Relaxed structures: Fm-3m SrF2(111) on P4/n SrBr2(110)

8 cells of SrF2(111) on 1 of SrBr2(110), with [1-21] along [001]; the film is strained by +0.4% and +0.2% in the plane and −0.1% along its normal. The learned potential PET-MAD placed the film on the substrate, for up to three pairs of terminations. DFT then relaxed up to 6 Å on each side of the interface, with the rest of the substrate held and the rest of the film rigid, and the same atoms of each slab alone.

The interface (60 Br, 96 F and 78 Sr atoms), relaxed in r2SCAN+rVV10:
234
Lattice="7.0854 0 0 0 16.4021 0 0 0 57.6" pbc="T T F"
Br 0.69 5.198 6.757
Br 6.393 13.397 6.753
Sr 1.747 7.68 7.898
Sr 5.343 15.881 7.895
Br 0.479 1.487 8.122
Br 6.609 9.684 8.122
Br 4.461 6.562 8.358
Br 2.632 14.756 8.364
Sr 6.197 4.093 9.131
Sr 0.884 12.293 9.131
Br 4.286 1.664 9.903
Br 2.802 9.873 9.904
Br 0.732 6.465 10.389
Br 6.349 14.667 10.387
Sr 1.738 0.16 10.75
Sr 5.344 8.362 10.75
Br 0.729 3.078 11.622
Br 6.357 11.279 11.625
Br 4.429 4.973 11.726
Br 2.656 13.178 11.727
Sr 1.761 5.656 13.228
Sr 5.324 13.857 13.228
Br 0 0 13.342
Br 3.543 0 13.342
Br 0 8.201 13.342
Br 3.543 8.201 13.342
Sr 5.324 2.545 13.457
Sr 1.761 10.746 13.457
Br 2.64 3.14 14.942
Br 4.446 11.341 14.942
Br 6.33 5.084 15.014
Br 0.756 13.285 15.014
Sr 5.324 8.087 15.888
Sr 1.761 16.288 15.888
Br 6.33 1.671 16.459
Br 2.64 6.601 16.483
Br 0.756 9.872 16.459
Br 4.446 14.802 16.483
Sr 1.004 4.101 17.443
Sr 6.082 12.302 17.443
Br 2.64 1.6 18.403
Br 6.33 6.53 18.427
Br 4.446 9.801 18.403
Br 0.756 14.731 18.427
Sr 5.324 0.114 18.998
Sr 1.761 8.315 18.998
Br 6.33 3.117 19.872
Br 2.64 5.061 19.944
Br 0.756 11.318 19.872
Br 4.446 13.262 19.944
Sr 5.324 5.656 21.429
Sr 1.761 13.857 21.429
Br 0 0 21.544
Br 3.543 0 21.544
Br 0 8.201 21.544
Br 3.543 8.201 21.544
Sr 1.761 2.545 21.658
Sr 5.324 10.746 21.658
Br 4.446 3.14 23.143
Br 2.64 11.341 23.143
Br 0.756 5.084 23.215
Br 6.33 13.285 23.215
Sr 1.761 8.087 24.089
Sr 5.324 16.288 24.089
Br 0.756 1.671 24.66
Br 4.446 6.601 24.684
Br 6.33 9.872 24.66
Br 2.64 14.802 24.684
Sr 6.082 4.101 25.644
Sr 1.004 12.302 25.644
Br 6.348 14.776 26.534
Br 4.462 1.586 26.569
Br 0.739 6.619 26.703
Br 2.676 9.865 26.666
Sr 1.758 0.112 27.297
Sr 5.19 8.167 27.388
Br 1 3.046 27.941
Br 6.26 11.301 28.091
Br 4.717 5.117 28.153
Br 2.297 13.366 28.284
Sr 5.114 14.077 29.197
Sr 5.52 2.446 29.508
Br 3.462 0.166 29.835
Sr 1.663 10.456 29.779
Sr 1.195 5.505 29.887
Br 3.216 7.916 29.943
Br 7.071 16.211 29.988
Br 6.692 8.145 30.116
F 6.817 3.877 30.881
Br 4.345 11.957 31.197
Br 3.507 3.804 31.313
F 1.266 10.368 32.083
F 1.093 5.898 32.341
F 0.982 13.981 32.604
F 0.992 1.679 32.759
F 4.507 15.981 32.754
F 4.502 7.96 32.961
Sr 7.084 3.757 33.336
Sr 6.843 7.815 33.328
Sr 6.889 16.057 33.343
Sr 3.267 1.531 33.451
Sr 3.308 6.005 33.482
Sr 3.373 10.016 33.549
Sr 6.815 12.063 33.533
Sr 3.302 13.955 33.57
F 5.602 1.931 34.089
F 5.702 5.677 34.077
F 2.032 7.979 34.206
F 6.02 9.857 34.159
F 2.273 3.846 34.254
F 1.962 11.924 34.295
F 5.777 14.153 34.256
F 2.115 15.992 34.298
F 4.512 11.95 34.389
F 6.844 7.802 35.838
F 3.317 1.714 35.888
F 6.92 3.792 35.852
F 3.336 5.887 35.89
F 3.332 9.855 35.945
F 6.851 16.164 35.85
F 6.917 12.009 35.989
F 3.302 14.077 35.976
Sr 5.69 1.743 36.689
Sr 2.161 3.781 36.736
Sr 5.697 5.828 36.717
Sr 5.703 9.975 36.672
Sr 2.193 11.984 36.734
Sr 5.684 14.024 36.707
Sr 2.117 7.9 36.753
Sr 2.119 16.079 36.761
F 0.97 1.738 37.546
F 4.513 3.788 37.546
F 0.97 5.838 37.546
F 4.513 7.889 37.546
F 0.97 9.939 37.546
F 4.513 11.989 37.546
F 0.97 14.04 37.546
F 4.513 16.09 37.546
F 5.694 1.738 39.211
F 2.151 3.788 39.211
F 5.694 5.838 39.211
F 2.151 7.889 39.211
F 5.694 9.939 39.211
F 2.151 11.989 39.211
F 5.694 14.04 39.211
F 2.151 16.09 39.211
Sr 0.97 1.738 40.043
Sr 4.513 3.788 40.043
Sr 0.97 5.838 40.043
Sr 4.513 7.889 40.043
Sr 0.97 9.939 40.043
Sr 4.513 11.989 40.043
Sr 0.97 14.04 40.043
Sr 4.513 16.09 40.043
F 3.332 1.738 40.875
F 6.875 3.788 40.875
F 3.332 5.838 40.875
F 6.875 7.889 40.875
F 3.332 9.939 40.875
F 6.875 11.989 40.875
F 3.332 14.04 40.875
F 6.875 16.09 40.875
F 0.97 1.738 42.539
F 4.513 3.788 42.539
F 0.97 5.838 42.539
F 4.513 7.889 42.539
F 0.97 9.939 42.539
F 4.513 11.989 42.539
F 0.97 14.04 42.539
F 4.513 16.09 42.539
Sr 3.332 1.738 43.372
Sr 6.875 3.788 43.372
Sr 3.332 5.838 43.372
Sr 6.875 7.889 43.372
Sr 3.332 9.939 43.372
Sr 6.875 11.989 43.372
Sr 3.332 14.04 43.372
Sr 6.875 16.09 43.372
F 5.694 1.738 44.204
F 2.151 3.788 44.204
F 5.694 5.838 44.204
F 2.151 7.889 44.204
F 5.694 9.939 44.204
F 2.151 11.989 44.204
F 5.694 14.04 44.204
F 2.151 16.09 44.204
F 3.332 1.738 45.868
F 6.875 3.788 45.868
F 3.332 5.838 45.868
F 6.875 7.889 45.868
F 3.332 9.939 45.868
F 6.875 11.989 45.868
F 3.332 14.04 45.868
F 6.875 16.09 45.868
Sr 5.692 1.738 46.701
Sr 2.15 3.788 46.701
Sr 5.692 5.838 46.701
Sr 2.15 7.888 46.701
Sr 5.692 9.939 46.701
Sr 2.15 11.989 46.701
Sr 5.692 14.039 46.701
Sr 2.15 16.09 46.701
F 0.972 1.737 47.536
F 4.514 3.787 47.536
F 0.972 5.837 47.536
F 4.514 7.887 47.536
F 0.972 9.938 47.536
F 4.514 11.988 47.536
F 0.972 14.038 47.536
F 4.514 16.088 47.536
F 5.696 1.735 49.177
F 2.153 3.786 49.177
F 5.696 5.836 49.177
F 2.153 7.886 49.177
F 5.696 9.937 49.177
F 2.153 11.987 49.177
F 5.696 14.037 49.177
F 2.153 16.087 49.177
Sr 0.971 1.734 50.009
Sr 4.514 3.784 50.009
Sr 0.971 5.835 50.009
Sr 4.514 7.885 50.009
Sr 0.971 9.935 50.009
Sr 4.514 11.986 50.009
Sr 0.971 14.036 50.009
Sr 4.514 16.086 50.009
F 3.334 1.734 50.819
F 6.877 3.785 50.819
F 3.334 5.835 50.819
F 6.877 7.885 50.819
F 3.334 9.935 50.819
F 6.877 11.986 50.819
F 3.334 14.036 50.819
F 6.877 16.086 50.819

The strained slab of Fm-3m SrF2(111) alone (96 F and 48 Sr atoms), relaxed in r2SCAN+rVV10:
144
Lattice="7.0854 0 0 0 16.4021 0 0 0 32" pbc="T T F"
F 0.98 1.741 6.888
F 4.522 3.792 6.888
F 0.98 5.842 6.888
F 4.522 7.892 6.888
F 0.98 9.942 6.888
F 4.522 11.993 6.888
F 0.98 14.043 6.888
F 4.522 16.093 6.888
Sr 3.34 1.74 7.696
Sr 6.883 3.79 7.696
Sr 3.34 5.84 7.696
Sr 6.883 7.891 7.696
Sr 3.34 9.941 7.696
Sr 6.883 11.991 7.696
Sr 3.34 14.041 7.696
Sr 6.883 16.092 7.696
F 5.702 1.738 8.531
F 2.16 3.789 8.531
F 5.702 5.839 8.531
F 2.16 7.889 8.531
F 5.702 9.94 8.531
F 2.16 11.99 8.531
F 5.702 14.04 8.531
F 2.16 16.09 8.531
F 3.337 1.74 10.17
F 6.88 3.79 10.17
F 3.337 5.841 10.17
F 6.88 7.891 10.17
F 3.337 9.941 10.17
F 6.88 11.991 10.17
F 3.337 14.042 10.17
F 6.88 16.092 10.17
Sr 5.699 1.739 11.007
Sr 2.156 3.789 11.007
Sr 5.699 5.84 11.007
Sr 2.156 7.89 11.007
Sr 5.699 9.94 11.007
Sr 2.156 11.99 11.007
Sr 5.699 14.041 11.007
Sr 2.156 16.091 11.007
F 0.976 1.739 11.84
F 4.518 3.789 11.84
F 0.976 5.84 11.84
F 4.518 7.89 11.84
F 0.976 9.94 11.84
F 4.518 11.99 11.84
F 0.976 14.041 11.84
F 4.518 16.091 11.84
F 5.699 1.739 13.504
F 2.156 3.789 13.504
F 5.699 5.84 13.504
F 2.156 7.89 13.504
F 5.699 9.94 13.504
F 2.156 11.99 13.504
F 5.699 14.041 13.504
F 2.156 16.091 13.504
Sr 0.976 1.739 14.336
Sr 4.518 3.789 14.336
Sr 0.976 5.84 14.336
Sr 4.518 7.89 14.336
Sr 0.976 9.94 14.336
Sr 4.518 11.99 14.336
Sr 0.976 14.041 14.336
Sr 4.518 16.091 14.336
F 3.337 1.739 15.168
F 6.88 3.789 15.168
F 3.337 5.84 15.168
F 6.88 7.89 15.168
F 3.337 9.94 15.168
F 6.88 11.99 15.168
F 3.337 14.041 15.168
F 6.88 16.091 15.168
F 0.976 1.739 16.833
F 4.518 3.789 16.833
F 0.976 5.84 16.833
F 4.518 7.89 16.833
F 0.976 9.94 16.833
F 4.518 11.99 16.833
F 0.976 14.041 16.833
F 4.518 16.091 16.833
Sr 3.337 1.739 17.665
Sr 6.88 3.789 17.665
Sr 3.337 5.84 17.665
Sr 6.88 7.89 17.665
Sr 3.337 9.94 17.665
Sr 6.88 11.99 17.665
Sr 3.337 14.041 17.665
Sr 6.88 16.091 17.665
F 5.699 1.739 18.497
F 2.156 3.789 18.497
F 5.699 5.84 18.497
F 2.156 7.89 18.497
F 5.699 9.94 18.497
F 2.156 11.99 18.497
F 5.699 14.041 18.497
F 2.156 16.091 18.497
F 3.337 1.739 20.162
F 6.88 3.789 20.162
F 3.337 5.84 20.162
F 6.88 7.89 20.162
F 3.337 9.94 20.162
F 6.88 11.99 20.162
F 3.337 14.041 20.162
F 6.88 16.091 20.162
Sr 5.698 1.739 20.994
Sr 2.155 3.789 20.994
Sr 5.698 5.839 20.994
Sr 2.155 7.89 20.994
Sr 5.698 9.94 20.994
Sr 2.155 11.99 20.994
Sr 5.698 14.04 20.994
Sr 2.155 16.091 20.994
F 0.977 1.738 21.829
F 4.52 3.788 21.829
F 0.977 5.838 21.829
F 4.52 7.888 21.829
F 0.977 9.939 21.829
F 4.52 11.989 21.829
F 0.977 14.039 21.829
F 4.52 16.09 21.829
F 5.701 1.736 23.47
F 2.158 3.787 23.47
F 5.701 5.837 23.47
F 2.158 7.887 23.47
F 5.701 9.938 23.47
F 2.158 11.988 23.47
F 5.701 14.038 23.47
F 2.158 16.088 23.47
Sr 0.976 1.735 24.302
Sr 4.519 3.785 24.302
Sr 0.976 5.836 24.302
Sr 4.519 7.886 24.302
Sr 0.976 9.936 24.302
Sr 4.519 11.987 24.302
Sr 0.976 14.037 24.302
Sr 4.519 16.087 24.302
F 3.34 1.736 25.112
F 6.882 3.786 25.112
F 3.34 5.836 25.112
F 6.882 7.886 25.112
F 3.34 9.937 25.112
F 6.882 11.987 25.112
F 3.34 14.037 25.112
F 6.882 16.087 25.112

The interface (60 Br, 96 F and 78 Sr atoms), relaxed in r2SCAN+rVV10:
234
Lattice="7.0854 0 0 0 16.4021 0 0 0 57.6" pbc="T T F"
Br 3.154 4.372 6.738
Br 3.931 12.566 6.737
Br 3.775 0.005 8.145
Br 0.17 0.08 8.109
Br 3.306 8.204 8.139
Br 6.922 8.28 8.11
Sr 5.077 5.852 8.493
Sr 2.008 14.05 8.492
Sr 2.001 2.419 8.66
Sr 5.083 10.617 8.662
Br 4.715 3.023 9.935
Br 0.735 5.105 9.901
Br 2.372 11.22 9.936
Br 6.354 13.305 9.901
Sr 1.636 8.101 10.7
Sr 5.453 16.3 10.698
Br 0.825 1.667 11.49
Br 4.343 6.58 11.472
Br 6.263 9.871 11.492
Br 2.745 14.78 11.472
Sr 6.082 4.101 12.43
Sr 1.004 12.302 12.43
Br 4.446 1.6 13.39
Br 0.756 6.53 13.414
Br 2.64 9.801 13.39
Br 6.33 14.731 13.414
Sr 1.761 0.114 13.985
Sr 5.324 8.315 13.985
Br 0.756 3.117 14.859
Br 4.446 5.061 14.931
Br 6.33 11.318 14.859
Br 2.64 13.262 14.931
Sr 1.761 5.656 16.416
Sr 5.324 13.857 16.416
Br 0 0 16.531
Br 3.543 0 16.531
Br 0 8.201 16.531
Br 3.543 8.201 16.531
Sr 5.324 2.545 16.645
Sr 1.761 10.746 16.645
Br 2.64 3.14 18.131
Br 4.446 11.341 18.131
Br 6.33 5.084 18.202
Br 0.756 13.285 18.202
Sr 5.324 8.087 19.076
Sr 1.761 16.288 19.076
Br 6.33 1.671 19.647
Br 0.756 9.872 19.647
Br 2.64 6.601 19.671
Br 4.446 14.802 19.671
Sr 1.004 4.101 20.631
Sr 6.082 12.302 20.631
Br 2.64 1.6 21.591
Br 6.33 6.53 21.615
Br 4.446 9.801 21.591
Br 0.756 14.731 21.615
Sr 5.324 0.114 22.186
Sr 1.761 8.315 22.186
Br 6.33 3.117 23.06
Br 2.64 5.061 23.132
Br 0.756 11.318 23.06
Br 4.446 13.262 23.132
Sr 5.324 5.656 24.617
Sr 1.761 13.857 24.617
Br 0 0 24.732
Br 3.543 0 24.732
Br 0 8.201 24.732
Br 3.543 8.201 24.732
Sr 1.761 2.545 24.846
Sr 5.324 10.746 24.846
Br 4.449 3.191 26.389
Br 0.777 5.172 26.417
Br 2.637 11.392 26.386
Br 6.296 13.382 26.394
Sr 5.344 16.396 27.33
Sr 1.717 8.121 27.368
Br 6.312 9.892 27.636
Br 0.801 1.736 27.697
Br 2.827 14.765 28.143
Br 4.231 6.588 28.221
Sr 6.238 4.218 28.808
Sr 0.799 12.398 28.792
Br 6.568 15.068 29.892
Br 4.672 1.808 29.987
Br 0.385 6.779 30.042
Br 2.267 9.93 29.957
Sr 1.849 0.414 30.298
Sr 5.26 8.883 30.329
Br 5.411 11.888 30.43
Br 1.278 3.396 30.87
F 4.07 7.782 32.081
F 3.012 15.621 32.082
F 6.78 9.276 32.306
F 0.431 0.826 32.413
F 0.237 13.343 32.741
F 3.607 11.359 32.925
F 3.774 3.151 33.059
F 7.011 5.133 33.178
Sr 6.133 2.939 33.271
Sr 2.487 9.318 33.328
Sr 6.219 15.361 33.315
Sr 2.333 5.073 33.408
Sr 5.981 11.374 33.419
Sr 2.494 13.396 33.423
Sr 6.032 7.263 33.52
Sr 2.592 1.116 33.61
F 1.393 7.303 34.141
F 4.966 0.876 34.163
F 1.215 11.229 34.237
F 4.823 13.567 34.183
F 1.265 2.981 34.32
F 4.502 5.597 34.278
F 4.818 9.278 34.319
F 1.378 15.45 34.339
F 5.962 3.122 35.785
F 2.382 5.143 35.901
F 2.466 9.278 35.877
F 5.992 11.376 35.905
F 2.48 13.352 35.882
F 6.066 15.42 35.885
F 2.527 1.072 35.998
F 6.073 7.25 35.955
Sr 4.877 1.07 36.729
Sr 4.812 5.187 36.675
Sr 1.319 7.233 36.717
Sr 4.826 9.291 36.74
Sr 1.29 11.308 36.712
Sr 4.841 13.396 36.718
Sr 1.267 3.139 36.759
Sr 1.301 15.408 36.767
F 0.115 1.078 37.558
F 3.657 3.128 37.558
F 0.115 5.178 37.558
F 3.657 7.229 37.558
F 0.115 9.279 37.558
F 3.657 11.329 37.558
F 0.115 13.379 37.558
F 3.657 15.43 37.558
F 4.838 1.078 39.223
F 1.296 3.128 39.223
F 4.838 5.178 39.223
F 1.296 7.229 39.223
F 4.838 9.279 39.223
F 1.296 11.329 39.223
F 4.838 13.379 39.223
F 1.296 15.43 39.223
Sr 0.115 1.078 40.055
Sr 3.657 3.128 40.055
Sr 0.115 5.178 40.055
Sr 3.657 7.229 40.055
Sr 0.115 9.279 40.055
Sr 3.657 11.329 40.055
Sr 0.115 13.379 40.055
Sr 3.657 15.43 40.055
F 2.477 1.078 40.887
F 6.019 3.128 40.887
F 2.477 5.178 40.887
F 6.019 7.229 40.887
F 2.477 9.279 40.887
F 6.019 11.329 40.887
F 2.477 13.379 40.887
F 6.019 15.43 40.887
F 0.115 1.078 42.551
F 3.657 3.128 42.551
F 0.115 5.178 42.551
F 3.657 7.229 42.551
F 0.115 9.279 42.551
F 3.657 11.329 42.551
F 0.115 13.379 42.551
F 3.657 15.43 42.551
Sr 2.477 1.078 43.384
Sr 6.019 3.128 43.384
Sr 2.477 5.178 43.384
Sr 6.019 7.229 43.384
Sr 2.477 9.279 43.384
Sr 6.019 11.329 43.384
Sr 2.477 13.379 43.384
Sr 6.019 15.43 43.384
F 4.838 1.078 44.216
F 1.296 3.128 44.216
F 4.838 5.178 44.216
F 1.296 7.229 44.216
F 4.838 9.279 44.216
F 1.296 11.329 44.216
F 4.838 13.379 44.216
F 1.296 15.43 44.216
F 2.477 1.078 45.88
F 6.019 3.128 45.88
F 2.477 5.178 45.88
F 6.019 7.229 45.88
F 2.477 9.279 45.88
F 6.019 11.329 45.88
F 2.477 13.379 45.88
F 6.019 15.43 45.88
Sr 4.837 1.077 46.713
Sr 1.294 3.128 46.713
Sr 4.837 5.178 46.713
Sr 1.294 7.228 46.713
Sr 4.837 9.279 46.713
Sr 1.294 11.329 46.713
Sr 4.837 13.379 46.713
Sr 1.294 15.429 46.713
F 0.116 1.076 47.548
F 3.659 3.127 47.548
F 0.116 5.177 47.548
F 3.659 7.227 47.548
F 0.116 9.277 47.548
F 3.659 11.328 47.548
F 0.116 13.378 47.548
F 3.659 15.428 47.548
F 4.84 1.075 49.188
F 1.298 3.126 49.188
F 4.84 5.176 49.188
F 1.298 7.226 49.188
F 4.84 9.276 49.188
F 1.298 11.327 49.188
F 4.84 13.377 49.188
F 1.298 15.427 49.188
Sr 0.116 1.074 50.021
Sr 3.658 3.124 50.021
Sr 0.116 5.175 50.021
Sr 3.658 7.225 50.021
Sr 0.116 9.275 50.021
Sr 3.658 11.325 50.021
Sr 0.116 13.376 50.021
Sr 3.658 15.426 50.021
F 2.479 1.074 50.831
F 6.021 3.124 50.831
F 2.479 5.175 50.831
F 6.021 7.225 50.831
F 2.479 9.275 50.831
F 6.021 11.325 50.831
F 2.479 13.376 50.831
F 6.021 15.426 50.831

The interface (60 Br, 96 F and 78 Sr atoms), relaxed in r2SCAN+rVV10:
234
Lattice="7.0854 0 0 0 16.4021 0 0 0 60.48" pbc="T T F"
Br 6.983 0.196 7.625
Br 3.431 16.291 7.61
Sr 5.315 14.078 8.302
Sr 5.122 2.418 8.488
Br 4.745 11.197 9.22
Br 2.319 2.959 9.302
Br 6.142 5.213 9.322
Br 0.879 13.428 9.462
Sr 1.716 16.332 10.225
Sr 5.294 8.123 10.514
Br 2.72 6.646 11.031
Br 0.72 9.729 10.961
Br 6.325 1.673 11.076
Br 4.358 14.753 11.059
Sr 1.029 4.196 11.846
Sr 6.213 12.217 11.88
Br 2.662 1.631 12.827
Br 6.331 6.516 12.928
Br 4.407 9.87 12.911
Br 0.734 14.758 12.889
Sr 5.324 0.114 13.5
Sr 1.761 8.315 13.5
Br 6.33 3.117 14.374
Br 2.64 5.061 14.445
Br 0.756 11.318 14.374
Br 4.446 13.262 14.445
Sr 5.324 5.656 15.931
Sr 1.761 13.857 15.931
Br 0 0 16.045
Br 3.543 0 16.045
Br 0 8.201 16.045
Br 3.543 8.201 16.045
Sr 1.761 2.545 16.159
Sr 5.324 10.746 16.159
Br 4.446 3.14 17.645
Br 2.64 11.341 17.645
Br 0.756 5.084 17.716
Br 6.33 13.285 17.716
Sr 1.761 8.087 18.59
Sr 5.324 16.288 18.59
Br 0.756 1.671 19.162
Br 4.446 6.601 19.185
Br 6.33 9.872 19.162
Br 2.64 14.802 19.185
Sr 6.082 4.101 20.145
Sr 1.004 12.302 20.145
Br 4.446 1.6 21.106
Br 0.756 6.53 21.129
Br 2.64 9.801 21.106
Br 6.33 14.731 21.129
Sr 1.761 0.114 21.701
Sr 5.324 8.315 21.701
Br 0.756 3.117 22.575
Br 4.446 5.061 22.646
Br 6.33 11.318 22.575
Br 2.64 13.262 22.646
Sr 1.761 5.656 24.132
Sr 5.324 13.857 24.132
Br 0 0 24.246
Br 3.543 0 24.246
Br 0 8.201 24.246
Br 3.543 8.201 24.246
Sr 5.324 2.545 24.36
Sr 1.761 10.746 24.36
Br 2.64 3.14 25.846
Br 4.446 11.341 25.846
Br 6.33 5.084 25.917
Br 0.756 13.285 25.917
Sr 1.793 16.322 26.712
Sr 5.321 8.095 26.804
Br 6.366 1.656 27.372
Br 2.668 6.537 27.379
Br 0.755 9.895 27.379
Br 4.434 14.763 27.434
Sr 0.866 4.191 28.417
Sr 6.069 12.22 28.436
Br 2.741 1.644 29.187
Br 0.807 14.719 29.169
Br 6.356 6.671 29.349
Br 4.358 9.774 29.278
Sr 1.789 8.274 29.78
Sr 5.381 0.071 29.924
Br 6.205 2.98 30.83
Br 4.849 13.439 31.022
Br 2.355 5.273 31.096
Br 0.893 11.059 31.098
Sr 1.995 13.844 31.816
Sr 1.811 2.36 31.978
Br 0.124 16.179 32.436
Br 3.699 0.1 32.605
F 2.026 13.803 34.185
F 1.846 2.219 34.351
F 5.39 3.96 34.701
F 1.842 6.027 34.694
F 5.396 8.044 34.651
F 1.891 10.043 34.659
F 5.424 12.118 34.705
F 5.411 16.247 35.256
Sr 4.252 1.915 35.427
Sr 4.2 6.012 35.405
Sr 0.669 8.049 35.433
Sr 4.229 10.077 35.419
Sr 0.693 12.032 35.421
Sr 4.287 14.159 35.393
Sr 0.638 4.072 35.506
Sr 0.656 16.296 35.457
F 6.786 14.138 36.21
F 2.921 16.229 36.213
F 6.701 1.977 36.266
F 3.014 3.928 36.28
F 6.546 6.047 36.301
F 3.043 8.044 36.281
F 6.585 10.062 36.284
F 3.038 12.16 36.272
F 4.233 1.882 37.883
F 4.213 5.987 37.901
F 0.685 8.045 37.916
F 4.225 10.098 37.902
F 0.686 12.116 37.912
F 4.256 14.199 37.859
F 0.674 16.255 37.931
F 0.675 3.979 37.95
Sr 6.591 1.898 38.743
Sr 3.047 3.949 38.742
Sr 3.043 8.044 38.734
Sr 6.586 10.089 38.745
Sr 3.049 12.141 38.733
Sr 6.604 14.188 38.716
Sr 3.054 16.24 38.719
Sr 6.575 6.012 38.757
F 1.867 1.894 39.566
F 5.41 3.944 39.566
F 1.867 5.995 39.566
F 5.41 8.045 39.566
F 1.867 10.095 39.566
F 5.41 12.145 39.566
F 1.867 14.196 39.566
F 5.41 16.246 39.566
F 6.591 1.894 41.23
F 3.048 3.944 41.23
F 6.591 5.995 41.23
F 3.048 8.045 41.23
F 6.591 10.095 41.23
F 3.048 12.145 41.23
F 6.591 14.196 41.23
F 3.048 16.246 41.23
Sr 1.867 1.894 42.062
Sr 5.41 3.944 42.062
Sr 1.867 5.995 42.062
Sr 5.41 8.045 42.062
Sr 1.867 10.095 42.062
Sr 5.41 12.145 42.062
Sr 1.867 14.196 42.062
Sr 5.41 16.246 42.062
F 4.229 1.894 42.894
F 0.686 3.944 42.894
F 4.229 5.995 42.894
F 0.686 8.045 42.894
F 4.229 10.095 42.894
F 0.686 12.145 42.894
F 4.229 14.196 42.894
F 0.686 16.246 42.894
F 1.867 1.894 44.559
F 5.41 3.944 44.559
F 1.867 5.995 44.559
F 5.41 8.045 44.559
F 1.867 10.095 44.559
F 5.41 12.145 44.559
F 1.867 14.196 44.559
F 5.41 16.246 44.559
Sr 4.229 1.894 45.391
Sr 0.686 3.944 45.391
Sr 4.229 5.995 45.391
Sr 0.686 8.045 45.391
Sr 4.229 10.095 45.391
Sr 0.686 12.145 45.391
Sr 4.229 14.196 45.391
Sr 0.686 16.246 45.391
F 6.591 1.894 46.223
F 3.048 3.944 46.223
F 6.591 5.995 46.223
F 3.048 8.045 46.223
F 6.591 10.095 46.223
F 3.048 12.145 46.223
F 6.591 14.196 46.223
F 3.048 16.246 46.223
F 4.229 1.894 47.887
F 0.686 3.944 47.887
F 4.229 5.995 47.887
F 0.686 8.045 47.887
F 4.229 10.095 47.887
F 0.686 12.145 47.887
F 4.229 14.196 47.887
F 0.686 16.246 47.887
Sr 6.589 1.894 48.72
Sr 3.046 3.944 48.72
Sr 6.589 5.995 48.72
Sr 3.046 8.045 48.72
Sr 6.589 10.095 48.72
Sr 3.046 12.145 48.72
Sr 6.589 14.196 48.72
Sr 3.046 16.246 48.72
F 1.868 1.893 49.555
F 5.411 3.943 49.555
F 1.868 5.993 49.555
F 5.411 8.044 49.555
F 1.868 10.094 49.555
F 5.411 12.144 49.555
F 1.868 14.194 49.555
F 5.411 16.245 49.555
F 6.593 1.892 51.196
F 3.05 3.942 51.196
F 6.593 5.992 51.196
F 3.05 8.043 51.196
F 6.593 10.093 51.196
F 3.05 12.143 51.196
F 6.593 14.193 51.196
F 3.05 16.244 51.196
Sr 1.868 1.89 52.028
Sr 5.411 3.941 52.028
Sr 1.868 5.991 52.028
Sr 5.411 8.041 52.028
Sr 1.868 10.091 52.028
Sr 5.411 12.142 52.028
Sr 1.868 14.192 52.028
Sr 5.411 16.242 52.028
F 4.231 1.891 52.838
F 0.688 3.941 52.838
F 4.231 5.991 52.838
F 0.688 8.041 52.838
F 4.231 10.092 52.838
F 0.688 12.142 52.838
F 4.231 14.192 52.838
F 0.688 16.242 52.838
